Relaxed structures from a DFT study of these cases:
- B in place of one Co atom 0.2 Å below the Al/Co-terminated CoAl(110) surface
- B in place of one Co atom 2.1 Å below the Al/Co-terminated CoAl(110) surface
- B in place of one Co atom 4.1 Å below the Al/Co-terminated CoAl(110) surface

They can include metastable forms, forms that only their symmetry keeps from distorting, and reference structures, such as a clean host or a free molecule. Many lattices were held, and may come from another functional. Learned potentials proposed many of the starting structures, and made any amorphous part.

A slab (36 Al, 1 B and 35 Co atoms), relaxed in rev-vdW-DF2 with the first 24 atoms held:
72
Lattice="8.509 0 0 -2.8363 8.0223 0 0 0 23.5" pbc="T T F"
Al 0 0 5.5
Co 6.145 0.669 5.5
Al 3.782 1.337 5.5
Co 1.418 2.006 5.5
Al -0.945 2.674 5.5
Co 5.2 3.343 5.5
Al 2.836 4.011 5.5
Co 0.473 4.68 5.5
Al -1.891 5.348 5.5
Co 4.255 6.017 5.5
Al 1.891 6.685 5.5
Co -0.473 7.354 5.5
Co 4.255 0 7.506
Al 1.891 0.669 7.506
Co -0.473 1.337 7.506
Al 5.673 2.006 7.506
Co 3.309 2.674 7.506
Al 0.945 3.343 7.506
Co -1.418 4.011 7.506
Al 4.727 4.68 7.506
Co 2.364 5.348 7.506
Al 0 6.017 7.506
Co -2.364 6.685 7.506
Al 3.782 7.354 7.506
Al 0 0 9.495
Co 6.145 0.666 9.514
Al 3.783 1.337 9.509
Co 1.422 2.005 9.514
Al -0.945 2.673 9.5
Co 5.199 3.343 9.516
Al 2.836 4.011 9.508
Co 0.473 4.679 9.516
Al -1.891 5.35 9.5
Co 4.251 6.017 9.514
Al 1.89 6.685 9.509
Co -0.472 7.356 9.514
Co 4.255 0 11.522
Al 1.895 0.67 11.53
Co -0.467 1.324 11.494
Al 5.675 2.003 11.521
Co 3.317 2.678 11.526
Al 0.947 3.339 11.52
Co -1.418 4.011 11.497
Al 4.726 4.684 11.52
Co 2.356 5.345 11.526
Al -0.002 6.02 11.521
Co -2.368 6.698 11.495
Al 3.779 7.352 11.53
Al 0 0.001 13.545
Co 6.144 0.675 13.517
Al 3.782 1.343 13.543
Co 1.414 2.012 13.518
Al -0.933 2.637 13.472
Co 5.266 3.366 13.533
Al 2.837 4.011 13.538
Co 0.408 4.655 13.533
Al -1.903 5.384 13.476
Co 4.259 6.011 13.518
Al 1.891 6.68 13.543
Co -0.471 7.347 13.518
B -1.414 4.005 15.215
Co 8.011 1.402 15.444
Co -2.339 6.627 15.446
Co 4.255 0 15.464
Co 3.329 2.685 15.454
Co 2.345 5.339 15.454
Al 1.877 0.67 15.649
Al 5.657 2.02 15.63
Al 0.952 3.359 15.632
Al 4.724 4.665 15.631
Al 0.015 6.002 15.63
Al 3.796 7.355 15.649

A slab (36 Al, 1 B and 35 Co atoms), relaxed in rev-vdW-DF2 with the first 24 atoms held:
72
Lattice="8.509 0 0 -2.8363 8.0223 0 0 0 23.5" pbc="T T F"
Al 0 0 5.5
Co 6.145 0.669 5.5
Al 3.782 1.337 5.5
Co 1.418 2.006 5.5
Al -0.945 2.674 5.5
Co 5.2 3.343 5.5
Al 2.836 4.011 5.5
Co 0.473 4.68 5.5
Al -1.891 5.348 5.5
Co 4.255 6.017 5.5
Al 1.891 6.685 5.5
Co -0.473 7.354 5.5
Co 4.255 0 7.506
Al 1.891 0.669 7.506
Co -0.473 1.337 7.506
Al 5.673 2.006 7.506
Co 3.309 2.674 7.506
Al 0.945 3.343 7.506
Co -1.418 4.011 7.506
Al 4.727 4.68 7.506
Co 2.364 5.348 7.506
Al 0 6.017 7.506
Co -2.364 6.685 7.506
Al 3.782 7.354 7.506
Co 6.147 0.665 9.511
Al 3.782 1.337 9.507
Co 1.419 2.002 9.51
Al -0.947 2.679 9.497
Co 5.198 3.348 9.516
Al 2.836 4.011 9.508
Co 0.471 4.685 9.516
Al -1.893 5.355 9.504
Co 4.251 6.014 9.516
Al 1.891 6.686 9.509
Co -0.468 7.354 9.517
Al -2.831 8.008 9.494
Al 1.895 0.665 11.532
Co -0.464 1.312 11.462
Al 5.663 2.004 11.505
Co 3.312 2.679 11.522
Al 0.953 3.347 11.505
Co -1.426 4.032 11.5
Al 4.73 4.687 11.54
Co 2.361 5.35 11.523
Al -0.005 6.018 11.542
Co -2.363 6.684 11.526
Al 3.782 7.348 11.53
Co 1.416 8.021 11.521
Al 7.577 2.627 13.348
Al -0.01 0.036 13.537
Co 6.129 0.681 13.505
Al 3.767 1.339 13.543
Co 1.422 2.031 13.506
Co 5.253 3.34 13.534
Al 2.849 4.033 13.542
Co 0.435 4.639 13.539
Co 4.276 6.028 13.536
Al 1.883 6.686 13.538
Co -0.495 7.34 13.536
Al -1.885 5.33 13.618
B -1.215 3.552 15.282
Co -0.557 1.603 15.397
Co 3.336 2.713 15.448
Co 2.344 5.391 15.46
Co -2.4 6.797 15.461
Co 1.393 8.018 15.462
Al 4.739 4.712 15.627
Al -0.041 5.999 15.629
Al 1.859 0.737 15.655
Al 5.591 2.001 15.675
Al 1.041 3.401 15.693
Al 3.775 7.433 15.659

A slab (36 Al, 1 B and 35 Co atoms), relaxed in rev-vdW-DF2 with the first 24 atoms held:
72
Lattice="8.509 0 0 -2.8363 8.0223 0 0 0 23.5" pbc="T T F"
Al 0 0 5.5
Co 6.145 0.669 5.5
Al 3.782 1.337 5.5
Co 1.418 2.006 5.5
Al -0.945 2.674 5.5
Co 5.2 3.343 5.5
Al 2.836 4.011 5.5
Co 0.473 4.68 5.5
Al -1.891 5.348 5.5
Co 4.255 6.017 5.5
Al 1.891 6.685 5.5
Co -0.473 7.354 5.5
Co 4.255 0 7.506
Al 1.891 0.669 7.506
Co -0.473 1.337 7.506
Al 5.673 2.006 7.506
Co 3.309 2.674 7.506
Al 0.945 3.343 7.506
Co -1.418 4.011 7.506
Al 4.727 4.68 7.506
Co 2.364 5.348 7.506
Al 0 6.017 7.506
Co -2.364 6.685 7.506
Al 3.782 7.354 7.506
Al 0.001 0.004 9.503
Co 6.148 0.665 9.522
Al 3.79 1.336 9.511
Co 1.421 2.003 9.514
Al 7.559 2.668 9.511
Co 5.197 3.348 9.521
Al 2.835 4.01 9.499
Co 0.457 4.669 9.498
Al -1.89 5.349 9.499
Co 4.254 6.018 9.526
Al 1.891 6.687 9.5
Co -0.457 7.362 9.499
Al 1.903 0.666 11.526
Co 8.027 1.32 11.531
Al 5.667 2.026 11.533
Co 3.319 2.685 11.513
Al 0.933 3.328 11.517
Co 7.076 4.016 11.515
Co 2.332 5.338 11.469
Al 0.01 6.017 11.508
Co -2.33 6.7 11.47
Co 1.44 8.019 11.531
Al 4.712 4.728 11.57
Al 3.796 7.321 11.566
Co 6.126 0.725 13.499
Al 3.777 1.341 13.534
Co 1.41 1.978 13.509
Al -0.945 2.682 13.537
Al 2.833 3.994 13.483
Co 0.503 4.679 13.505
Al -1.875 5.344 13.482
Al 1.98 6.641 13.536
Co -0.468 7.324 13.511
Al 5.642 7.931 13.538
Co 5.171 3.432 13.591
B 4.547 5.2 14.536
Co 8.046 1.284 15.421
Co 1.425 7.976 15.417
Co 3.336 2.666 15.481
Co 7.092 3.999 15.477
Co 2.698 5.232 15.454
Co 5.962 6.389 15.458
Al 1.891 0.621 15.612
Al 0.96 3.318 15.625
Al 0.038 5.972 15.601
Al 3.773 7.368 15.62
Al 5.693 1.955 15.665
Al 4.851 4.345 16.521

A slab (36 Al, 1 B and 35 Co atoms), relaxed in rev-vdW-DF2 with the first 24 atoms held:
72
Lattice="8.509 0 0 -2.8363 8.0223 0 0 0 23.5" pbc="T T F"
Al 0 0 5.5
Co 6.145 0.669 5.5
Al 3.782 1.337 5.5
Co 1.418 2.006 5.5
Al -0.945 2.674 5.5
Co 5.2 3.343 5.5
Al 2.836 4.011 5.5
Co 0.473 4.68 5.5
Al -1.891 5.348 5.5
Co 4.255 6.017 5.5
Al 1.891 6.685 5.5
Co -0.473 7.354 5.5
Co 4.255 0 7.506
Al 1.891 0.669 7.506
Co -0.473 1.337 7.506
Al 5.673 2.006 7.506
Co 3.309 2.674 7.506
Al 0.945 3.343 7.506
Co -1.418 4.011 7.506
Al 4.727 4.68 7.506
Co 2.364 5.348 7.506
Al 0 6.017 7.506
Co -2.364 6.685 7.506
Al 3.782 7.354 7.506
Co 6.186 0.682 9.468
Al 3.792 1.306 9.543
Co 1.441 2 9.526
Al -0.933 2.676 9.506
Co 5.187 3.32 9.526
Al 2.829 4.032 9.516
Co 0.478 4.697 9.517
Al 6.603 5.33 9.504
Co 4.237 6.026 9.518
Co -0.51 7.334 9.47
Al -2.829 8.021 9.499
Al 1.873 6.739 9.558
Al 1.969 0.641 11.507
Co 8.033 1.316 11.502
Al 5.628 1.928 11.508
Co 3.289 2.728 11.509
Al 0.944 3.342 11.525
Co 7.083 3.98 11.51
Al 4.723 4.683 11.526
Al -0.011 5.997 11.505
Co -2.336 6.678 11.504
Al 3.8 7.352 11.505
Co 2.331 5.44 11.572
B 1.532 7.686 11.962
Co 6.096 0.574 13.476
Al 3.789 1.319 13.523
Co 1.44 1.966 13.479
Al 7.558 2.617 13.516
Co 5.205 3.297 13.48
Co 0.473 4.633 13.521
Al -1.87 5.318 13.523
Co 4.284 5.99 13.518
Co -0.373 7.316 13.471
Al -2.809 7.99 13.513
Al 2.848 3.983 13.556
Al 1.939 6.545 13.744
Co 8.043 1.277 15.424
Co -1.398 3.966 15.429
Co -2.339 6.652 15.432
Co 3.325 2.63 15.464
Co 1.421 8.018 15.494
Al 1.899 0.629 15.643
Al 5.697 1.969 15.643
Co 2.407 5.227 15.561
Al 0.947 3.267 15.654
Al 4.773 4.629 15.653
Al 0.018 5.972 15.689
Al 3.796 7.302 15.689
